Relaxed structures from a DFT study of CH4 adsorbed on fluorinated rutile SnO2(110), with 4.7 terminal F and 4.7 bridging F per nm²

They can include metastable forms and reference structures, such as a clean host or a free molecule. Learned potentials proposed many of the starting structures, and made any amorphous part.

A slab (CF24H4O84Sn48), relaxed in r2SCAN+rVV10 with the first 78 atoms held:
161
Lattice="11.7086 0 0 4.0184 10.9974 0 0 0 31" pbc="T T F"
F 2.622 1.834 5.001
F 5.241 3.667 5.001
F 7.865 5.499 5.001
F 10.487 7.33 5.001
F 13.108 9.16 5.001
F 4.019 10.996 5
F 7.162 0.92 5.77
F 9.783 2.751 5.77
F 12.404 4.586 5.769
F 3.317 6.419 5.77
F 5.939 8.251 5.77
F 8.559 10.085 5.769
Sn 11.705 0.003 6.897
Sn 2.618 1.837 6.897
Sn 5.239 3.67 6.898
Sn 7.86 5.502 6.898
Sn 10.481 7.336 6.897
Sn 13.102 9.168 6.897
O 9.626 0.186 7.003
O 4.697 1.655 7.011
O 12.247 2.019 7.004
O 7.318 3.487 7.01
O 3.159 3.853 7.006
O 9.939 5.321 7.011
O 5.781 5.686 7.006
O 12.559 7.154 7.012
O 8.402 7.519 7.005
O 3.473 8.987 7.01
O 11.023 9.352 7.005
O 6.094 10.82 7.011
Sn 5.851 0.004 7.1
Sn 8.472 1.837 7.101
Sn 11.093 3.67 7.098
Sn 13.714 5.503 7.1
Sn 4.627 7.336 7.1
Sn 7.248 9.169 7.099
O 7.161 0.921 8.353
O 9.782 2.755 8.352
O 12.402 4.587 8.352
O 3.316 6.42 8.352
O 5.937 8.254 8.352
O 8.558 10.087 8.352
O 11.704 0.006 8.982
O 2.617 1.838 8.983
O 5.239 3.671 8.984
O 7.86 5.503 8.984
O 10.481 7.336 8.983
O 13.102 9.17 8.983
Sn 1.308 0.92 10.277
Sn 3.929 2.753 10.277
Sn 6.55 4.586 10.278
Sn 9.171 6.419 10.278
Sn 11.792 8.252 10.277
Sn 14.413 10.085 10.277
O 9.217 0.771 10.363
Sn 7.162 0.921 10.416
O 5.106 1.071 10.364
O 11.839 2.604 10.364
Sn 9.783 2.753 10.415
O 7.727 2.903 10.363
O 2.751 4.437 10.364
Sn 12.404 4.586 10.414
O 10.348 4.736 10.364
O 5.373 6.27 10.362
Sn 3.317 6.42 10.415
O 12.969 6.569 10.362
O 7.994 8.103 10.363
Sn 5.938 8.252 10.415
O 3.882 8.402 10.363
O 10.614 9.936 10.362
Sn 8.559 10.085 10.415
O 6.503 10.235 10.362
O 11.706 0.004 11.594
O 2.618 1.837 11.595
O 5.239 3.671 11.595
O 7.86 5.504 11.595
O 10.482 7.336 11.595
O 13.102 9.169 11.594
O 7.162 0.922 12.454
O 9.783 2.754 12.453
O 12.404 4.587 12.453
O 3.317 6.42 12.453
O 5.938 8.253 12.453
O 8.558 10.086 12.454
Sn 11.706 0.005 13.631
Sn 2.618 1.838 13.632
Sn 5.239 3.671 13.632
Sn 7.86 5.503 13.631
Sn 10.482 7.337 13.633
Sn 13.102 9.169 13.633
O 9.65 0.153 13.685
O 4.674 1.688 13.685
O 12.271 1.987 13.684
O 7.295 3.521 13.684
O 3.183 3.82 13.685
O 9.916 5.354 13.687
O 5.804 5.653 13.684
O 12.538 7.186 13.682
O 8.426 7.485 13.685
O 3.449 9.02 13.686
O 11.046 9.319 13.681
O 6.071 10.853 13.685
Sn 5.851 0.005 13.771
Sn 8.472 1.837 13.771
Sn 11.094 3.671 13.771
Sn 13.714 5.503 13.77
Sn 4.627 7.336 13.771
Sn 7.249 9.169 13.771
O 7.162 0.92 15.065
O 9.783 2.753 15.065
O 12.405 4.587 15.065
O 3.316 6.419 15.065
O 5.939 8.252 15.065
O 8.56 10.085 15.066
O 11.707 0.008 15.692
O 2.618 1.838 15.695
O 5.238 3.671 15.695
O 7.857 5.502 15.693
O 10.485 7.34 15.695
O 13.097 9.168 15.696
Sn 1.308 0.922 16.948
Sn 3.928 2.755 16.948
Sn 6.549 4.587 16.949
Sn 9.17 6.419 16.939
Sn 14.415 10.086 16.939
O 9.24 0.74 17.04
O 5.083 1.104 17.042
O 11.863 2.572 17.044
O 7.703 2.937 17.042
O 2.774 4.405 17.045
O 10.324 4.767 17.036
O 5.395 6.237 17.044
O 12.945 6.603 17.045
O 8.016 8.071 17.04
Sn 11.791 8.253 16.961
O 3.861 8.435 17.036
O 6.48 10.269 17.041
O 10.638 9.903 17.05
Sn 7.162 0.922 17.151
Sn 9.783 2.754 17.15
Sn 12.403 4.588 17.151
Sn 3.316 6.421 17.151
Sn 5.938 8.253 17.151
Sn 8.558 10.085 17.152
F 11.705 0.004 18.274
F 2.619 1.838 18.278
F 5.238 3.67 18.278
F 7.861 5.504 18.274
F 10.472 7.322 18.271
F 13.119 9.173 18.273
F 7.161 0.92 19.049
F 9.781 2.755 19.048
F 12.398 4.594 19.049
F 3.311 6.429 19.049
F 5.938 8.254 19.048
F 8.556 10.09 19.05
H 11.108 9.486 20.152
H 12.022 7.972 20.486
C 11.3 8.691 20.872
H 10.366 8.182 21.1
H 11.702 9.138 21.779

A slab (CF24H4O84Sn48), relaxed in r2SCAN+rVV10 with the first 78 atoms held:
161
Lattice="11.7086 0 0 4.0184 10.9974 0 0 0 31" pbc="T T F"
F 2.622 1.834 5.001
F 5.241 3.667 5.001
F 7.865 5.499 5.001
F 10.487 7.33 5.001
F 13.108 9.16 5.001
F 4.019 10.996 5
F 7.162 0.92 5.77
F 9.783 2.751 5.77
F 12.404 4.586 5.769
F 3.317 6.419 5.77
F 5.939 8.251 5.77
F 8.559 10.085 5.769
Sn 11.705 0.003 6.897
Sn 2.618 1.837 6.897
Sn 5.239 3.67 6.898
Sn 7.86 5.502 6.898
Sn 10.481 7.336 6.897
Sn 13.102 9.168 6.897
O 9.626 0.186 7.003
O 4.697 1.655 7.011
O 12.247 2.019 7.004
O 7.318 3.487 7.01
O 3.159 3.853 7.006
O 9.939 5.321 7.011
O 5.781 5.686 7.006
O 12.559 7.154 7.012
O 8.402 7.519 7.005
O 3.473 8.987 7.01
O 11.023 9.352 7.005
O 6.094 10.82 7.011
Sn 5.851 0.004 7.1
Sn 8.472 1.837 7.101
Sn 11.093 3.67 7.098
Sn 13.714 5.503 7.1
Sn 4.627 7.336 7.1
Sn 7.248 9.169 7.099
O 7.161 0.921 8.353
O 9.782 2.755 8.352
O 12.402 4.587 8.352
O 3.316 6.42 8.352
O 5.937 8.254 8.352
O 8.558 10.087 8.352
O 11.704 0.006 8.982
O 2.617 1.838 8.983
O 5.239 3.671 8.984
O 7.86 5.503 8.984
O 10.481 7.336 8.983
O 13.102 9.17 8.983
Sn 1.308 0.92 10.277
Sn 3.929 2.753 10.277
Sn 6.55 4.586 10.278
Sn 9.171 6.419 10.278
Sn 11.792 8.252 10.277
Sn 14.413 10.085 10.277
O 9.217 0.771 10.363
Sn 7.162 0.921 10.416
O 5.106 1.071 10.364
O 11.839 2.604 10.364
Sn 9.783 2.753 10.415
O 7.727 2.903 10.363
O 2.751 4.437 10.364
Sn 12.404 4.586 10.414
O 10.348 4.736 10.364
O 5.373 6.27 10.362
Sn 3.317 6.42 10.415
O 12.969 6.569 10.362
O 7.994 8.103 10.363
Sn 5.938 8.252 10.415
O 3.882 8.402 10.363
O 10.614 9.936 10.362
Sn 8.559 10.085 10.415
O 6.503 10.235 10.362
O 11.706 0.004 11.594
O 2.618 1.837 11.595
O 5.239 3.671 11.595
O 7.86 5.504 11.595
O 10.482 7.336 11.595
O 13.102 9.169 11.594
O 7.162 0.921 12.454
O 9.783 2.754 12.454
O 12.404 4.587 12.453
O 3.317 6.42 12.453
O 5.938 8.252 12.453
O 8.558 10.086 12.454
Sn 11.706 0.004 13.631
Sn 2.618 1.837 13.632
Sn 5.239 3.67 13.632
Sn 7.86 5.503 13.631
Sn 10.483 7.336 13.634
Sn 13.102 9.168 13.633
O 9.65 0.153 13.685
O 4.674 1.688 13.685
O 12.271 1.987 13.684
O 7.295 3.52 13.684
O 3.184 3.819 13.685
O 9.916 5.354 13.686
O 5.804 5.652 13.684
O 12.538 7.186 13.682
O 8.426 7.485 13.686
O 3.45 9.02 13.686
O 11.046 9.319 13.681
O 6.072 10.852 13.684
Sn 5.851 0.004 13.771
Sn 8.473 1.837 13.771
Sn 11.094 3.67 13.771
Sn 13.715 5.503 13.77
Sn 4.627 7.336 13.771
Sn 7.249 9.169 13.771
O 7.162 0.92 15.066
O 9.784 2.753 15.065
O 12.405 4.586 15.065
O 3.317 6.418 15.065
O 5.939 8.251 15.065
O 8.56 10.085 15.066
O 11.707 0.007 15.693
O 2.618 1.837 15.695
O 5.239 3.67 15.696
O 7.857 5.501 15.693
O 10.485 7.34 15.695
O 13.098 9.167 15.696
Sn 1.308 0.921 16.948
Sn 3.929 2.754 16.948
Sn 6.549 4.586 16.949
Sn 9.17 6.418 16.939
Sn 14.415 10.085 16.94
O 9.241 0.739 17.04
O 5.084 1.103 17.043
O 11.863 2.571 17.044
O 7.704 2.935 17.043
O 2.774 4.404 17.045
O 10.325 4.766 17.036
O 5.395 6.236 17.044
O 12.946 6.602 17.045
O 8.016 8.07 17.04
Sn 11.792 8.252 16.961
O 3.862 8.434 17.036
O 10.638 9.902 17.05
O 6.48 10.268 17.042
Sn 7.162 0.921 17.151
Sn 9.784 2.753 17.151
Sn 12.403 4.587 17.151
Sn 3.317 6.42 17.151
Sn 5.938 8.252 17.151
Sn 8.559 10.084 17.152
F 11.705 0.003 18.274
F 2.62 1.836 18.278
F 5.239 3.668 18.278
F 7.862 5.503 18.274
F 10.473 7.321 18.271
F 13.12 9.172 18.273
F 7.162 0.917 19.05
F 9.782 2.754 19.048
F 12.399 4.592 19.049
F 3.312 6.427 19.049
F 5.939 8.252 19.048
F 8.557 10.087 19.05
H 11.109 9.47 20.152
H 12.017 7.954 20.495
C 11.3 8.679 20.878
H 10.364 8.177 21.113
H 11.708 9.131 21.78

A slab (CF24H4O84Sn48), relaxed in r2SCAN+rVV10 with the first 78 atoms held:
161
Lattice="11.7086 0 0 4.0184 10.9974 0 0 0 31" pbc="T T F"
F 2.622 1.834 5.001
F 5.241 3.667 5.001
F 7.865 5.499 5.001
F 10.487 7.33 5.001
F 13.108 9.16 5.001
F 4.019 10.996 5
F 7.162 0.92 5.77
F 9.783 2.751 5.77
F 12.404 4.586 5.769
F 3.317 6.419 5.77
F 5.939 8.251 5.77
F 8.559 10.085 5.769
Sn 11.705 0.003 6.897
Sn 2.618 1.837 6.897
Sn 5.239 3.67 6.898
Sn 7.86 5.502 6.898
Sn 10.481 7.336 6.897
Sn 13.102 9.168 6.897
O 9.626 0.186 7.003
O 4.697 1.655 7.011
O 12.247 2.019 7.004
O 7.318 3.487 7.01
O 3.159 3.853 7.006
O 9.939 5.321 7.011
O 5.781 5.686 7.006
O 12.559 7.154 7.012
O 8.402 7.519 7.005
O 3.473 8.987 7.01
O 11.023 9.352 7.005
O 6.094 10.82 7.011
Sn 5.851 0.004 7.1
Sn 8.472 1.837 7.101
Sn 11.093 3.67 7.098
Sn 13.714 5.503 7.1
Sn 4.627 7.336 7.1
Sn 7.248 9.169 7.099
O 7.161 0.921 8.353
O 9.782 2.755 8.352
O 12.402 4.587 8.352
O 3.316 6.42 8.352
O 5.937 8.254 8.352
O 8.558 10.087 8.352
O 11.704 0.006 8.982
O 2.617 1.838 8.983
O 5.239 3.671 8.984
O 7.86 5.503 8.984
O 10.481 7.336 8.983
O 13.102 9.17 8.983
Sn 1.308 0.92 10.277
Sn 3.929 2.753 10.277
Sn 6.55 4.586 10.278
Sn 9.171 6.419 10.278
Sn 11.792 8.252 10.277
Sn 14.413 10.085 10.277
O 9.217 0.771 10.363
Sn 7.162 0.921 10.416
O 5.106 1.071 10.364
O 11.839 2.604 10.364
Sn 9.783 2.753 10.415
O 7.727 2.903 10.363
O 2.751 4.437 10.364
Sn 12.404 4.586 10.414
O 10.348 4.736 10.364
O 5.373 6.27 10.362
Sn 3.317 6.42 10.415
O 12.969 6.569 10.362
O 7.994 8.103 10.363
Sn 5.938 8.252 10.415
O 3.882 8.402 10.363
O 10.614 9.936 10.362
Sn 8.559 10.085 10.415
O 6.503 10.235 10.362
O 11.706 0.004 11.594
O 2.618 1.837 11.595
O 5.239 3.671 11.595
O 7.86 5.504 11.595
O 10.482 7.336 11.595
O 13.102 9.169 11.594
O 7.162 0.921 12.454
O 9.782 2.754 12.453
O 12.404 4.588 12.453
O 3.317 6.42 12.453
O 5.938 8.252 12.453
O 8.559 10.085 12.454
Sn 11.706 0.005 13.633
Sn 2.617 1.837 13.633
Sn 5.239 3.671 13.631
Sn 7.86 5.503 13.633
Sn 10.482 7.336 13.632
Sn 13.102 9.169 13.631
O 9.65 0.153 13.685
O 4.674 1.688 13.687
O 12.27 1.987 13.681
O 7.295 3.521 13.684
O 3.183 3.819 13.685
O 9.916 5.354 13.685
O 5.805 5.653 13.684
O 12.537 7.186 13.684
O 8.426 7.485 13.685
O 3.45 9.02 13.686
O 11.046 9.318 13.684
O 6.072 10.852 13.682
Sn 5.851 0.004 13.772
Sn 8.473 1.837 13.772
Sn 11.094 3.67 13.77
Sn 13.715 5.503 13.77
Sn 4.627 7.336 13.771
Sn 7.248 9.169 13.771
O 7.163 0.92 15.065
O 9.784 2.754 15.066
O 12.404 4.586 15.065
O 3.317 6.418 15.064
O 5.939 8.253 15.065
O 8.559 10.085 15.066
O 11.709 0.009 15.695
O 2.613 1.836 15.696
O 5.241 3.673 15.693
O 7.86 5.504 15.695
O 10.481 7.336 15.695
O 13.099 9.168 15.692
Sn 3.93 2.754 16.94
Sn 6.55 4.587 16.948
Sn 9.171 6.42 16.948
Sn 11.791 8.252 16.948
Sn 14.412 10.084 16.939
O 9.24 0.739 17.04
Sn 1.307 0.921 16.961
O 5.085 1.103 17.036
O 7.704 2.937 17.041
O 2.774 4.405 17.04
O 10.326 4.769 17.042
O 5.397 6.237 17.044
O 12.946 6.602 17.042
O 8.016 8.071 17.045
O 3.858 8.432 17.035
O 10.637 9.902 17.044
O 6.479 10.269 17.046
O 11.862 2.571 17.05
Sn 12.405 4.587 17.15
Sn 7.162 0.921 17.151
Sn 9.782 2.753 17.152
Sn 3.317 6.419 17.15
Sn 5.937 8.253 17.152
Sn 8.559 10.087 17.152
F 2.635 1.841 18.273
F 5.239 3.669 18.274
F 7.862 5.503 18.278
F 10.481 7.335 18.278
F 13.104 9.169 18.274
F 15.715 10.988 18.271
F 7.162 0.921 19.048
F 9.779 2.758 19.05
F 12.404 4.585 19.049
F 3.315 6.42 19.048
F 5.933 8.258 19.049
F 8.554 10.093 19.049
H 12.323 2.165 20.138
H 1.523 0.653 20.493
C 0.804 1.381 20.869
H 11.577 0.879 21.106
H 1.209 1.839 21.769

A slab (CF24H4O84Sn48), relaxed in r2SCAN+rVV10 with the first 78 atoms held:
161
Lattice="11.7086 0 0 4.0184 10.9974 0 0 0 31" pbc="T T F"
F 2.622 1.834 5.001
F 5.241 3.667 5.001
F 7.865 5.499 5.001
F 10.487 7.33 5.001
F 13.108 9.16 5.001
F 4.019 10.996 5
F 7.162 0.92 5.77
F 9.783 2.751 5.77
F 12.404 4.586 5.769
F 3.317 6.419 5.77
F 5.939 8.251 5.77
F 8.559 10.085 5.769
Sn 11.705 0.003 6.897
Sn 2.618 1.837 6.897
Sn 5.239 3.67 6.898
Sn 7.86 5.502 6.898
Sn 10.481 7.336 6.897
Sn 13.102 9.168 6.897
O 9.626 0.186 7.003
O 4.697 1.655 7.011
O 12.247 2.019 7.004
O 7.318 3.487 7.01
O 3.159 3.853 7.006
O 9.939 5.321 7.011
O 5.781 5.686 7.006
O 12.559 7.154 7.012
O 8.402 7.519 7.005
O 3.473 8.987 7.01
O 11.023 9.352 7.005
O 6.094 10.82 7.011
Sn 5.851 0.004 7.1
Sn 8.472 1.837 7.101
Sn 11.093 3.67 7.098
Sn 13.714 5.503 7.1
Sn 4.627 7.336 7.1
Sn 7.248 9.169 7.099
O 7.161 0.921 8.353
O 9.782 2.755 8.352
O 12.402 4.587 8.352
O 3.316 6.42 8.352
O 5.937 8.254 8.352
O 8.558 10.087 8.352
O 11.704 0.006 8.982
O 2.617 1.838 8.983
O 5.239 3.671 8.984
O 7.86 5.503 8.984
O 10.481 7.336 8.983
O 13.102 9.17 8.983
Sn 1.308 0.92 10.277
Sn 3.929 2.753 10.277
Sn 6.55 4.586 10.278
Sn 9.171 6.419 10.278
Sn 11.792 8.252 10.277
Sn 14.413 10.085 10.277
O 9.217 0.771 10.363
Sn 7.162 0.921 10.416
O 5.106 1.071 10.364
O 11.839 2.604 10.364
Sn 9.783 2.753 10.415
O 7.727 2.903 10.363
O 2.751 4.437 10.364
Sn 12.404 4.586 10.414
O 10.348 4.736 10.364
O 5.373 6.27 10.362
Sn 3.317 6.42 10.415
O 12.969 6.569 10.362
O 7.994 8.103 10.363
Sn 5.938 8.252 10.415
O 3.882 8.402 10.363
O 10.614 9.936 10.362
Sn 8.559 10.085 10.415
O 6.503 10.235 10.362
O 11.706 0.004 11.594
O 2.618 1.837 11.595
O 5.239 3.671 11.595
O 7.86 5.504 11.595
O 10.482 7.336 11.595
O 13.102 9.169 11.594
O 7.162 0.921 12.454
O 9.782 2.754 12.453
O 12.404 4.587 12.453
O 3.317 6.42 12.453
O 5.938 8.252 12.454
O 8.559 10.085 12.454
Sn 11.707 0.005 13.633
Sn 2.617 1.836 13.633
Sn 5.24 3.67 13.631
Sn 7.86 5.503 13.633
Sn 10.482 7.336 13.633
Sn 13.102 9.168 13.631
O 9.65 0.153 13.685
O 4.674 1.688 13.687
O 12.27 1.987 13.681
O 7.296 3.521 13.684
O 3.183 3.819 13.686
O 9.916 5.353 13.685
O 5.805 5.652 13.684
O 12.537 7.186 13.684
O 8.426 7.485 13.685
O 3.45 9.02 13.686
O 11.046 9.318 13.684
O 6.072 10.851 13.682
Sn 5.851 0.004 13.772
Sn 8.473 1.837 13.771
Sn 11.094 3.67 13.77
Sn 13.715 5.502 13.771
Sn 4.627 7.336 13.771
Sn 7.248 9.169 13.771
O 7.163 0.92 15.065
O 9.784 2.753 15.065
O 12.404 4.585 15.066
O 3.317 6.418 15.065
O 5.939 8.252 15.066
O 8.559 10.084 15.066
O 11.709 0.008 15.696
O 2.613 1.835 15.695
O 5.242 3.672 15.693
O 7.861 5.503 15.696
O 10.481 7.335 15.695
O 13.1 9.167 15.693
Sn 3.93 2.753 16.939
Sn 6.551 4.587 16.949
Sn 9.171 6.419 16.948
Sn 11.792 8.251 16.948
Sn 14.413 10.083 16.939
O 9.24 0.738 17.039
Sn 1.307 0.921 16.961
O 5.085 1.102 17.036
O 11.862 2.57 17.05
O 7.705 2.936 17.043
O 2.775 4.404 17.04
O 10.325 4.768 17.043
O 5.397 6.237 17.044
O 12.946 6.601 17.042
O 8.016 8.07 17.045
O 3.858 8.432 17.036
O 10.638 9.902 17.044
O 6.48 10.268 17.045
Sn 7.162 0.92 17.151
Sn 9.783 2.753 17.151
Sn 12.405 4.586 17.152
Sn 3.317 6.418 17.151
Sn 5.937 8.253 17.152
Sn 8.559 10.086 17.152
F 2.635 1.841 18.272
F 5.239 3.669 18.274
F 7.862 5.503 18.279
F 10.481 7.334 18.278
F 13.104 9.168 18.274
F 15.715 10.987 18.273
F 7.162 0.921 19.048
F 9.785 2.752 19.049
F 12.402 4.59 19.05
F 3.316 6.418 19.048
F 5.933 8.258 19.049
F 8.555 10.091 19.05
H 12.105 1.988 20.144
H 1.496 0.604 20.486
C 1.06 1.524 20.874
H 1.853 2.223 21.129
H 0.481 1.288 21.764
